Relaxed point defects in OAl2C7Si6 (Pmc21)

Each is one defect in a periodic cell, named by the atoms that it adds and removes. Nearby atoms may have rearranged, and its site needn't be the most stable one. Unless it was free, the lattice is the bulk crystal's, which may come from another functional.

O in place of one Si atom (Al24C84O13Si71, charge -6), loosely relaxed in r2SCAN:
192
Lattice="0 0 -10.1225 9.3305 0 -5.0613 0 -21.3961 0" pbc="T T T"
Al 7.724 -1.892 -13.437
Al 6.323 -20.397 -13.317
Si 7.771 -12.463 -13.256
Si 6.217 -9.804 -13.281
Si 7.778 -7.141 -13.302
Si 6.212 -4.504 -13.325
Si 7.857 -17.764 -13.206
Si 6.237 -15.138 -13.229
O 9.179 -1.074 -12.892
O 6.207 -0.864 -12.789
C 7.95 -19.631 -12.727
C 4.792 -19.546 -12.651
C 7.776 -8.92 -12.664
C 6.212 -6.292 -12.686
C 7.749 -3.686 -12.684
C 6.218 -16.9 -12.59
C 4.673 -14.226 -12.607
C 7.769 -14.19 -12.62
C 6.215 -11.558 -12.639
C 9.187 -16.797 -12.507
Al 4.687 -19.496 -10.755
Al 7.788 -19.492 -10.792
Si 1.555 -8.911 -10.758
Si 4.666 -8.911 -10.758
Si 7.777 -8.912 -10.759
Si 3.112 -6.238 -10.776
Si 6.228 -6.242 -10.782
Si 1.555 -3.568 -10.794
Si 4.682 -3.583 -10.816
Si 7.794 -3.538 -10.809
Al 3.147 -0.94 -10.793
Al 6.26 -0.91 -10.85
Si 3.07 -16.933 -10.661
Si 6.217 -16.883 -10.69
Si 1.556 -14.262 -10.692
Si 4.655 -14.25 -10.702
Si 7.784 -14.242 -10.723
Si 3.108 -11.583 -10.732
Si 6.219 -11.578 -10.735
Al 1.558 -19.637 -10.631
O 3.262 -20.576 -10.381
C 1.556 -17.799 -10.257
C 1.554 -1.806 -10.289
C 4.726 -1.836 -10.297
C 7.847 -1.752 -10.299
O 6.205 -20.532 -10.167
C 3.116 -4.477 -10.158
C 6.236 -4.48 -10.165
C 0.004 -15.099 -10.063
C 3.109 -15.1 -10.064
C 6.222 -15.078 -10.076
C 1.556 -12.44 -10.095
C 4.665 -12.434 -10.1
C 7.774 -12.432 -10.098
C 3.11 -9.786 -10.124
C 6.221 -9.785 -10.124
C 1.556 -7.135 -10.146
C 4.668 -7.134 -10.146
C 7.779 -7.14 -10.146
C 4.673 -17.711 -10.027
C 7.758 -17.714 -10.038
O 9.051 -20.466 -9.928
Al 4.716 -1.89 -8.375
Al 7.798 -1.821 -8.372
Al 6.117 -20.396 -8.256
Si 0.008 -4.463 -8.251
Si 6.228 -4.504 -8.263
Al 1.554 -1.684 -8.322
Al 0.337 -20.403 -8.178
Al 2.772 -20.404 -8.175
Si 7.75 -17.775 -8.17
Si 6.205 -15.137 -8.168
Si 9.323 -15.142 -8.172
Si 1.555 -12.484 -8.189
Si 4.67 -12.463 -8.195
Si 7.773 -12.476 -8.194
Si 0.002 -9.808 -8.218
Si 3.109 -9.808 -8.219
Si 6.224 -9.804 -8.219
Si 7.782 -7.15 -8.241
Si 1.555 -7.138 -8.24
Si 4.663 -7.141 -8.241
Si 3.101 -4.463 -8.25
Al 9.216 -20.414 -8.126
Si 4.585 -17.765 -8.144
Si 0.006 -15.181 -8.146
Si 3.104 -15.181 -8.146
O 3.262 -1.069 -7.832
C 4.489 -19.63 -7.664
O 6.233 -0.863 -7.728
O 9.294 -0.877 -7.672
C 7.649 -19.544 -7.59
C 4.672 -14.19 -7.56
C 0.001 -11.564 -7.577
C 3.11 -11.565 -7.577
C 6.226 -11.557 -7.578
C 1.556 -8.917 -7.602
C 4.665 -8.92 -7.603
C 7.782 -8.924 -7.601
C 0.002 -6.271 -7.623
C 3.109 -6.272 -7.623
C 6.228 -6.292 -7.624
C 4.691 -3.685 -7.623
C 7.777 -3.652 -7.639
C 1.555 -3.608 -7.625
C 6.222 -16.9 -7.531
C 9.293 -16.884 -7.523
C 1.555 -14.22 -7.544
C 7.77 -14.226 -7.546
C 3.255 -16.797 -7.447
O 1.548 -19.432 -7.024
C 1.553 -20.964 -6.62
Al 0.117 -0.738 -5.866
Al 2.993 -0.734 -5.864
Si 7.758 -3.583 -5.755
Al 6.18 -0.909 -5.789
Al 4.654 -19.493 -5.729
Al 7.754 -19.495 -5.693
Si 0.008 -16.887 -5.662
Si 3.103 -16.887 -5.663
Si 4.657 -14.243 -5.662
Si 0.001 -11.58 -5.672
Si 3.11 -11.58 -5.673
Si 6.223 -11.579 -5.674
Si 1.555 -8.91 -5.697
Si 4.665 -8.912 -5.698
Si 7.776 -8.911 -5.696
Si 0 -6.236 -5.719
Si 3.11 -6.236 -5.719
Si 6.213 -6.243 -5.72
Si 9.33 -6.238 -5.715
Si 1.555 -3.542 -5.73
Si 4.646 -3.538 -5.747
Al 9.292 -0.94 -5.734
Si 6.223 -16.882 -5.63
Si 7.788 -14.25 -5.641
Si 1.555 -14.246 -5.648
O 9.176 -20.578 -5.319
Al 1.553 -19.589 -5.178
C 4.594 -1.752 -5.238
C 7.714 -1.836 -5.236
O 6.236 -20.531 -5.105
C 0.001 -9.787 -5.063
C 3.11 -9.787 -5.063
C 6.221 -9.785 -5.063
C 1.555 -7.136 -5.085
C 4.662 -7.141 -5.086
C 7.773 -7.134 -5.084
C 0 -4.482 -5.102
C 3.109 -4.482 -5.102
C 6.205 -4.481 -5.105
C 9.324 -4.477 -5.098
C 1.555 -1.833 -5.143
C 4.682 -17.714 -4.976
C 7.77 -17.709 -4.964
C 0.002 -15.069 -4.997
C 3.108 -15.07 -4.997
C 6.22 -15.078 -5.015
C 1.556 -12.434 -5.034
C 4.668 -12.433 -5.037
C 7.778 -12.434 -5.039
O 3.39 -20.468 -4.866
C 1.553 -17.668 -4.893
Al 1.555 -1.814 -3.251
Al 4.643 -1.822 -3.31
Si 0.002 -9.815 -3.158
Si 3.109 -9.814 -3.159
Si 1.556 -7.144 -3.181
Si 4.659 -7.15 -3.181
Si 0.007 -4.483 -3.205
Si 3.104 -4.483 -3.205
Al 3.223 -20.416 -3.064
Si 4.691 -17.776 -3.107
Si 3.119 -15.142 -3.111
Si 1.556 -12.487 -3.131
Si 4.668 -12.476 -3.133
Si 1.554 -17.759 -3.017
C 1.554 -19.639 -2.656
C 0.002 -6.278 -2.56
C 3.109 -6.277 -2.56
C 4.664 -3.652 -2.577
O 3.145 -0.878 -2.612
C 3.15 -16.884 -2.463
C 1.557 -14.237 -2.476
C 0.003 -11.577 -2.514
C 3.109 -11.576 -2.514
C 1.555 -8.924 -2.541
C 4.66 -8.923 -2.54
C 1.555 -3.654 -2.549
Si 0.003 -11.583 -0.609
Si 0.042 -16.932 -0.537
C 0.001 -9.787 -0.001

O in place of one Si atom (Al24C84O13Si71, charge +1, atomic moments summing to 0.5 μB), loosely relaxed in r2SCAN:
192
Lattice="0 0 -10.1225 9.3305 0 -5.0613 0 -21.3961 0" pbc="T T T"
Al 6.226 -20.456 -13.337
Si 7.777 -17.795 -13.264
Si 6.224 -15.125 -13.257
Si 7.782 -12.452 -13.259
Si 6.215 -9.822 -13.264
Si 9.321 -9.759 -13.275
Si 7.814 -7.199 -13.279
Si 6.234 -4.523 -13.264
Al 7.793 -1.892 -13.336
C 7.777 -19.605 -12.735
O 6.228 -0.884 -12.73
C 6.224 -16.909 -12.624
C 4.667 -14.246 -12.629
C 7.785 -14.232 -12.629
C 6.221 -11.588 -12.632
C 4.667 -8.938 -12.636
C 7.767 -8.942 -12.632
C 6.266 -6.295 -12.634
C 4.681 -3.655 -12.619
C 7.814 -3.717 -12.619
Al 1.556 -19.531 -10.816
Al 4.668 -19.528 -10.817
Al 7.775 -19.528 -10.815
Si 1.556 -8.944 -10.753
Si 3.132 -6.249 -10.755
Al 3.116 -0.944 -10.808
Al 6.216 -0.947 -10.807
Si 3.111 -16.885 -10.722
Si 6.222 -16.882 -10.722
Si 1.556 -14.235 -10.726
Si 4.665 -14.233 -10.725
Si 7.778 -14.231 -10.725
Si 3.11 -11.581 -10.726
Si 6.221 -11.582 -10.729
Si 4.666 -8.925 -10.738
Si 7.773 -8.927 -10.728
Si 6.228 -6.264 -10.728
Si 1.556 -3.595 -10.749
Si 4.67 -3.595 -10.736
Si 7.782 -3.61 -10.74
C 1.556 -7.139 -10.385
O 3.114 -20.538 -10.196
O 6.221 -20.541 -10.195
C 1.556 -1.794 -10.22
C 4.666 -1.801 -10.196
C 7.777 -1.805 -10.229
C 1.556 -17.744 -10.082
C 4.667 -17.742 -10.082
C 7.776 -17.742 -10.082
C 0.001 -15.106 -10.098
C 3.11 -15.106 -10.098
C 6.221 -15.103 -10.099
C 1.555 -12.453 -10.101
C 4.663 -12.45 -10.099
C 7.779 -12.451 -10.102
C 0.003 -9.792 -10.105
C 3.108 -9.792 -10.104
C 6.219 -9.8 -10.104
C 9.328 -9.799 -10.1
C 4.663 -7.146 -10.109
C 7.773 -7.149 -10.102
C 0.006 -4.487 -10.105
C 3.106 -4.486 -10.105
C 6.223 -4.487 -10.101
Al 6.216 -20.456 -8.276
Al -0.001 -20.45 -8.277
Al 3.112 -20.449 -8.277
Al 9.328 -20.448 -8.275
Al 1.556 -1.854 -8.298
Al 4.65 -1.891 -8.275
Al 7.77 -1.867 -8.302
Si 1.555 -17.796 -8.203
Si 4.665 -17.795 -8.203
Si 7.773 -17.796 -8.203
Si 0.003 -15.126 -8.195
Si 3.108 -15.126 -8.195
Si 6.217 -15.124 -8.195
Si 1.555 -12.456 -8.2
Si 4.658 -12.452 -8.198
Si 7.776 -12.473 -8.197
Si 3.118 -9.757 -8.214
Si 6.226 -9.822 -8.203
Si 9.327 -9.821 -8.2
Si 4.63 -7.199 -8.217
Si 7.754 -7.169 -8.202
Si 0.06 -4.534 -8.217
Si 3.053 -4.531 -8.217
Si 6.209 -4.522 -8.202
Si 9.324 -4.502 -8.2
O 1.549 -7.181 -7.879
C 1.556 -19.607 -7.676
C 4.665 -19.605 -7.674
C 7.771 -19.608 -7.676
O 0.005 -0.872 -7.669
O 3.108 -0.872 -7.668
O 6.215 -0.883 -7.669
O 9.322 -0.87 -7.671
C 0.001 -16.91 -7.563
C 3.109 -16.91 -7.563
C 6.217 -16.909 -7.563
C 1.556 -14.234 -7.568
C 4.656 -14.232 -7.568
C 7.775 -14.246 -7.567
C 6.22 -11.588 -7.57
C 9.329 -11.589 -7.567
C 0.025 -11.541 -7.568
C 3.085 -11.54 -7.568
C 4.673 -8.941 -7.571
C 7.774 -8.938 -7.575
C 6.177 -6.295 -7.57
C 9.303 -6.277 -7.592
C 4.63 -3.715 -7.558
C 7.762 -3.655 -7.557
C 1.556 -3.643 -7.557
C 1.553 -8.774 -7.523
C 0.124 -6.359 -7.524
C 2.997 -6.35 -7.522
Al 1.556 -19.529 -5.756
Al 4.668 -19.529 -5.754
Al 7.775 -19.529 -5.756
Si 0.001 -16.884 -5.661
Si 3.111 -16.884 -5.661
Si 6.22 -16.883 -5.66
Si 1.555 -14.232 -5.664
Si 4.663 -14.232 -5.664
Si 7.777 -14.233 -5.664
Si 0.005 -11.574 -5.663
Si 3.106 -11.575 -5.663
Si 6.22 -11.582 -5.668
Si 4.669 -8.927 -5.668
Si 7.775 -8.925 -5.677
Si 6.214 -6.264 -5.666
Si 9.31 -6.249 -5.693
Si 1.556 -3.59 -5.674
Si 4.66 -3.61 -5.678
Si 7.773 -3.595 -5.675
Al 0.002 -0.94 -5.748
Al 3.109 -0.94 -5.747
Al 6.226 -0.947 -5.745
Al 9.325 -0.944 -5.747
Si 1.555 -8.904 -5.604
Si 0.018 -6.272 -5.603
Si 3.095 -6.271 -5.603
C 4.665 -1.804 -5.167
O -0.001 -20.538 -5.133
O 3.113 -20.537 -5.133
O 6.222 -20.541 -5.134
O 9.33 -20.538 -5.134
C 1.556 -1.792 -5.146
C 7.777 -1.801 -5.135
C 1.556 -17.743 -5.021
C 4.667 -17.742 -5.021
C 7.775 -17.742 -5.021
C 0.001 -15.106 -5.037
C 3.11 -15.106 -5.037
C 6.221 -15.103 -5.037
C 1.556 -12.452 -5.037
C 4.663 -12.451 -5.041
C 7.778 -12.451 -5.037
C 3.114 -9.799 -5.039
C 6.222 -9.8 -5.043
C 1.557 -7.144 -4.994
C 4.669 -7.149 -5.042
C 7.781 -7.146 -5.047
C 0.005 -4.48 -5.037
C 3.107 -4.48 -5.036
C 6.22 -4.487 -5.04
Al 3.113 -20.448 -3.214
Al 1.556 -1.858 -3.223
Al 4.673 -1.867 -3.24
Si 1.556 -17.798 -3.142
Si 4.669 -17.796 -3.142
Si 0 -15.133 -3.133
Si 3.111 -15.133 -3.134
Si 1.555 -12.472 -3.133
Si 4.665 -12.473 -3.136
Si 3.114 -9.821 -3.138
Si 1.557 -7.161 -3.098
Si 4.688 -7.169 -3.142
Si 3.118 -4.502 -3.137
C 1.556 -19.609 -2.614
C 4.671 -19.608 -2.615
O 3.12 -0.87 -2.61
C 0 -16.915 -2.502
C 3.112 -16.916 -2.502
C 1.556 -14.248 -2.506
C 3.112 -11.589 -2.506
C 1.556 -8.952 -2.528
C 3.139 -6.277 -2.528
C 1.556 -3.655 -2.501
Si 0.001 -16.885 -0.6
Si 0 -11.581 -0.604

O in place of one Si atom (Al24C84O13Si71, charge -1, atomic moments summing to 0.5 μB), loosely relaxed in r2SCAN:
192
Lattice="0 0 -10.1225 9.3305 0 -5.0613 0 -21.3961 0" pbc="T T T"
C 9.328 -9.794 -15.168
C 9.326 -4.469 -15.169
Al 7.668 -1.944 -13.418
Al 9.31 -20.584 -13.279
Al 6.241 -20.456 -13.31
Si 6.217 -15.124 -13.252
Si 7.766 -12.448 -13.258
Si 6.215 -9.799 -13.265
Si 9.329 -9.799 -13.264
Si 7.776 -7.143 -13.268
Si 6.208 -4.526 -13.274
Si 7.753 -17.805 -13.246
Si 9.317 -15.087 -13.249
O 9.04 -1.003 -12.795
C 7.816 -19.588 -12.704
O 6.185 -0.863 -12.749
C 6.197 -16.903 -12.619
C 4.656 -14.243 -12.641
C 7.757 -14.213 -12.619
C 6.211 -11.576 -12.634
C 9.326 -11.577 -12.633
C 4.658 -8.932 -12.639
C 7.774 -8.927 -12.64
C 6.21 -6.298 -12.644
C 4.66 -3.661 -12.646
C 7.743 -3.69 -12.628
C 9.094 -16.765 -12.526
Al 4.68 -19.538 -10.786
Al 7.786 -19.531 -10.763
Si 4.672 -3.602 -10.773
Si 7.785 -3.569 -10.752
Al 3.116 -0.964 -10.782
Al 6.259 -0.957 -10.826
Al 1.586 -19.537 -10.735
Si 3.169 -16.868 -10.727
Si 6.235 -16.88 -10.713
Si 9.309 -16.889 -10.695
Si 1.558 -14.219 -10.735
Si 4.671 -14.217 -10.737
Si 7.776 -14.225 -10.715
Si 3.108 -11.567 -10.733
Si 6.219 -11.566 -10.73
Si 9.329 -11.57 -10.729
Si 1.553 -8.91 -10.736
Si 4.662 -8.909 -10.736
Si 7.775 -8.911 -10.737
Si 6.223 -6.253 -10.742
Si 3.106 -6.246 -10.736
Si 1.554 -3.568 -10.719
C 4.701 -1.811 -10.269
O 6.218 -20.528 -10.171
C 1.555 -1.771 -10.158
C 7.832 -1.762 -10.219
O 3.126 -20.534 -10.148
O 9.259 -20.497 -10.067
C 4.698 -17.739 -10.087
C 0.005 -15.082 -10.084
C 3.116 -15.084 -10.122
C 6.219 -15.097 -10.097
C 1.554 -12.446 -10.103
C 4.665 -12.445 -10.105
C 7.775 -12.446 -10.097
C 3.108 -9.793 -10.107
C 6.219 -9.792 -10.106
C 1.553 -7.137 -10.109
C 4.663 -7.135 -10.11
C 7.778 -7.14 -10.111
C 3.112 -4.469 -10.108
C 6.227 -4.477 -10.114
C 7.77 -17.737 -10.034
C 1.686 -17.723 -9.918
O 1.969 -17.728 -8.397
Al 4.768 -1.94 -8.356
Al 7.813 -1.856 -8.303
Al 3.119 -20.562 -8.223
Al 6.202 -20.458 -8.248
Al 9.314 -20.447 -8.21
Si 4.691 -17.813 -8.222
Si 7.776 -17.807 -8.152
Si 3.09 -15.106 -8.232
Si 6.22 -15.132 -8.192
Si 1.549 -12.455 -8.2
Si 4.66 -12.466 -8.2
Si 7.775 -12.465 -8.195
Si 3.107 -9.803 -8.204
Si 6.216 -9.804 -8.203
Si 9.33 -9.807 -8.203
Si 7.779 -7.156 -8.207
Si 1.553 -7.141 -8.205
Si 4.66 -7.144 -8.207
Si 0.004 -4.471 -8.202
Si 3.103 -4.471 -8.203
Si 6.229 -4.526 -8.212
Al 1.558 -1.67 -8.195
C 4.627 -19.589 -7.661
C 3.088 -16.924 -7.705
O 3.394 -0.999 -7.737
O 6.254 -0.864 -7.688
C 7.75 -19.599 -7.615
C 4.655 -14.256 -7.573
C 1.548 -14.233 -7.569
C 7.773 -14.245 -7.561
C 3.106 -11.584 -7.575
C 6.215 -11.588 -7.573
C 9.329 -11.586 -7.572
C 1.553 -8.926 -7.578
C 4.66 -8.929 -7.578
C 7.776 -8.936 -7.578
C 0.003 -6.267 -7.582
C 3.103 -6.268 -7.582
C 6.227 -6.299 -7.582
C 4.694 -3.688 -7.568
C 7.778 -3.661 -7.583
C 1.554 -3.582 -7.571
C 6.217 -16.905 -7.547
C 1.552 -20.761 -7.26
Al 0.065 -0.859 -5.852
Al 3.041 -0.855 -5.857
Al 6.183 -0.955 -5.766
Al 1.544 -19.652 -5.75
Al 4.66 -19.54 -5.721
Al 7.78 -19.538 -5.702
Si 3.069 -16.926 -5.72
Si 1.549 -14.234 -5.663
Si 4.658 -14.242 -5.669
Si 7.771 -14.226 -5.659
Si 3.106 -11.574 -5.671
Si 6.215 -11.574 -5.67
Si 9.327 -11.568 -5.67
Si 1.554 -8.911 -5.675
Si 4.66 -8.913 -5.676
Si 7.773 -8.912 -5.674
Si 6.214 -6.253 -5.681
Si 0.001 -6.245 -5.679
Si 3.106 -6.245 -5.679
Si 1.554 -3.567 -5.688
Si 4.653 -3.567 -5.692
Si 7.766 -3.6 -5.711
Al 9.328 -0.958 -5.719
Si 6.221 -16.88 -5.649
C 4.608 -1.758 -5.162
C 7.741 -1.807 -5.206
O 6.229 -20.526 -5.108
C 1.538 -17.805 -5.074
C 3.099 -15.135 -5.065
C 4.66 -7.14 -5.051
C 3.104 -4.474 -5.05
C 6.211 -4.475 -5.053
C 1.555 -1.796 -5.146
O 3.177 -20.493 -5.016
C 4.657 -17.732 -5.034
C 7.782 -17.737 -4.993
C 0.002 -15.107 -5.01
C 6.22 -15.101 -5.033
C 1.553 -12.455 -5.042
C 4.658 -12.46 -5.045
C 7.772 -12.447 -5.039
C -0.001 -9.796 -5.045
C 3.107 -9.799 -5.046
C 6.216 -9.797 -5.047
C 1.554 -7.139 -5.048
C 7.773 -7.136 -5.049
C 0.004 -4.475 -5.05
Al 3.124 -20.449 -3.162
Al 1.554 -1.855 -3.245
Al 4.626 -1.855 -3.245
Si 1.556 -17.825 -3.142
Si 4.658 -17.803 -3.14
Si 0.003 -15.136 -3.108
Si 3.103 -15.14 -3.148
Si 1.552 -12.465 -3.139
Si 4.66 -12.463 -3.142
Si 3.107 -9.807 -3.143
Si 1.553 -7.151 -3.145
Si 4.656 -7.154 -3.147
Si 0.005 -4.499 -3.149
Si 3.101 -4.498 -3.149
C 4.689 -19.591 -2.582
O 0.01 -0.855 -2.578
O 3.101 -0.855 -2.58
C 1.556 -19.593 -2.541
C 3.099 -16.919 -2.505
C 1.557 -14.242 -2.511
C 3.106 -11.586 -2.513
C 1.553 -8.932 -2.517
C 0.001 -6.282 -2.518
C 3.104 -6.28 -2.519
C 1.553 -3.637 -2.487
C 0.028 -16.927 -2.447
Si 0 -6.246 -0.613
Si 0.031 -16.877 -0.499
O 0.007 -20.523 -0.017

O in place of one Si atom (Al24C84O13Si71, charge -3, atomic moments summing to 0.5 μB), loosely relaxed in r2SCAN:
192
Lattice="0 0 -10.1225 9.3305 0 -5.0613 0 -21.3961 0" pbc="T T T"
Al 7.747 -1.915 -13.392
Al 6.281 -20.442 -13.314
Si 6.217 -9.804 -13.255
Si 7.773 -7.148 -13.269
Si 6.21 -4.514 -13.284
Si 7.757 -17.771 -13.231
Si 6.219 -15.122 -13.228
Si 7.774 -12.457 -13.241
O 9.212 -1.142 -12.817
O 6.22 -0.855 -12.759
C 4.724 -19.592 -12.667
C 7.854 -19.563 -12.725
C 6.195 -16.889 -12.586
C 4.663 -14.239 -12.601
C 7.77 -14.215 -12.607
C 6.216 -11.577 -12.619
C 4.66 -8.933 -12.633
C 7.774 -8.932 -12.634
C 6.209 -6.298 -12.649
C 9.328 -6.288 -12.647
C 7.747 -3.699 -12.645
C 9.139 -16.781 -12.522
Al 1.551 -19.628 -10.927
Al 4.669 -19.536 -10.755
Al 7.785 -19.524 -10.783
Si 1.555 -3.571 -10.755
Si 4.677 -3.583 -10.775
Si 7.794 -3.549 -10.772
Al 3.131 -0.936 -10.756
Al 6.263 -0.949 -10.831
Si 3.12 -16.909 -10.655
Si 6.221 -16.881 -10.684
Si 1.561 -14.241 -10.695
Si 4.662 -14.236 -10.696
Si 7.782 -14.232 -10.702
Si 3.111 -11.574 -10.714
Si 6.222 -11.572 -10.715
Si 1.556 -8.907 -10.729
Si 4.666 -8.909 -10.729
Si 7.777 -8.911 -10.731
Si 3.111 -6.239 -10.741
Si 6.226 -6.244 -10.746
C 4.709 -1.808 -10.254
C 7.858 -1.741 -10.27
O 3.104 -20.511 -10.229
O 6.212 -20.523 -10.172
C 1.546 -17.863 -10.206
C 1.554 -1.789 -10.236
O 9.186 -20.492 -10.059
C 0.006 -15.108 -10.07
C 3.11 -15.108 -10.065
C 6.223 -15.093 -10.069
C 1.557 -12.45 -10.08
C 4.666 -12.445 -10.085
C 7.778 -12.446 -10.083
C 0.002 -9.794 -10.098
C 3.11 -9.793 -10.098
C 6.221 -9.793 -10.099
C 1.555 -7.135 -10.111
C 4.667 -7.136 -10.112
C 7.779 -7.14 -10.114
C 3.115 -4.471 -10.12
C 6.233 -4.473 -10.126
C 4.677 -17.732 -10.036
C 7.768 -17.731 -10.039
O 1.527 -18.829 -8.996
Al 6.156 -20.44 -8.253
Al 0.244 -20.083 -8.272
Al 2.845 -19.972 -8.256
Al 4.692 -1.917 -8.329
Al 1.558 -1.782 -8.278
Al 7.798 -1.844 -8.347
Al 9.258 -20.479 -8.242
Si 7.777 -17.805 -8.161
Si 3.112 -15.157 -8.151
Si 0.016 -15.115 -8.166
Si 6.219 -15.122 -8.162
Si 1.561 -12.466 -8.174
Si 4.674 -12.456 -8.179
Si 7.78 -12.466 -8.179
Si 0.001 -9.804 -8.193
Si 3.112 -9.803 -8.193
Si 6.227 -9.802 -8.194
Si 7.784 -7.152 -8.209
Si 1.555 -7.145 -8.205
Si 4.668 -7.147 -8.207
Si 0.002 -4.491 -8.211
Si 3.107 -4.489 -8.21
Si 6.231 -4.516 -8.223
Si 4.66 -17.739 -8.15
C 4.595 -19.55 -7.667
O 3.222 -1.181 -7.746
O 6.224 -0.854 -7.699
C 7.723 -19.593 -7.614
C 4.675 -14.205 -7.55
C 0.002 -11.577 -7.559
C 3.115 -11.574 -7.557
C 6.23 -11.571 -7.558
C 1.556 -8.929 -7.573
C 4.669 -8.93 -7.573
C 7.784 -8.931 -7.572
C 3.112 -6.287 -7.586
C 6.233 -6.299 -7.588
C 1.552 -3.654 -7.585
C 4.696 -3.703 -7.584
C 7.778 -3.65 -7.596
O 9.308 -0.866 -7.65
C 6.254 -16.892 -7.53
C 3.243 -16.818 -7.489
C 1.564 -14.226 -7.538
C 7.782 -14.237 -7.542
C 1.569 -20.712 -7.082
Al 0.13 -0.794 -5.952
Al 2.974 -0.784 -5.965
Al 6.174 -0.949 -5.771
Al 4.655 -19.519 -5.726
Al 7.769 -19.541 -5.705
Si 3.118 -16.885 -5.683
Si 0.003 -11.573 -5.654
Si 3.111 -11.574 -5.653
Si 6.221 -11.573 -5.654
Si 1.556 -8.909 -5.669
Si 4.665 -8.911 -5.669
Si 7.776 -8.909 -5.668
Si 0.002 -6.238 -5.683
Si 3.109 -6.238 -5.683
Si 6.214 -6.244 -5.685
Si 7.761 -3.586 -5.715
Si 1.555 -3.544 -5.698
Si 4.645 -3.547 -5.712
Al 9.305 -0.95 -5.707
Si 0.004 -16.887 -5.632
Si 6.213 -16.882 -5.631
Si 9.317 -16.907 -5.61
Si 1.561 -14.237 -5.636
Si 4.657 -14.236 -5.649
Si 7.779 -14.235 -5.639
Al 1.56 -19.635 -5.543
O 9.327 -20.53 -5.169
C 7.728 -1.812 -5.194
C 4.58 -1.738 -5.208
O 6.231 -20.522 -5.111
C 1.555 -7.138 -5.051
C 4.662 -7.141 -5.052
C 7.774 -7.136 -5.051
C 0.004 -4.473 -5.062
C 3.106 -4.473 -5.062
C 6.206 -4.474 -5.064
C 9.325 -4.471 -5.06
C 1.556 -1.79 -5.141
O 3.259 -20.487 -4.991
C 1.561 -17.745 -5.023
C 4.673 -17.732 -4.974
C 7.767 -17.734 -4.983
C 0.006 -15.095 -4.996
C 3.108 -15.102 -4.996
C 6.221 -15.094 -5.011
C 1.557 -12.447 -5.02
C 4.666 -12.449 -5.022
C 7.779 -12.446 -5.023
C 0.002 -9.795 -5.037
C 3.11 -9.795 -5.037
C 6.221 -9.794 -5.037
Al 4.641 -1.842 -3.285
Al 3.187 -20.477 -3.176
Si 0.005 -4.489 -3.165
Si 3.106 -4.489 -3.164
Al 1.558 -1.841 -3.248
Si 1.557 -17.816 -3.134
Si 4.666 -17.806 -3.101
Si 0.007 -15.137 -3.099
Si 3.108 -15.14 -3.102
Si 1.557 -12.473 -3.117
Si 4.663 -12.469 -3.119
Si 0.004 -9.808 -3.133
Si 3.108 -9.808 -3.133
Si 4.659 -7.153 -3.148
Si 1.555 -7.145 -3.147
C 1.555 -19.657 -2.723
O 3.134 -0.864 -2.585
C 0.015 -16.919 -2.465
C 3.099 -16.92 -2.456
C 1.558 -14.242 -2.473
C 0.005 -11.583 -2.496
C 3.11 -11.583 -2.495
C 1.556 -8.928 -2.51
C 0.003 -6.279 -2.524
C 3.109 -6.28 -2.524
C 1.556 -3.647 -2.512
C 4.663 -3.649 -2.534
Si 0.004 -11.574 -0.592
Si -0.001 -6.24 -0.619
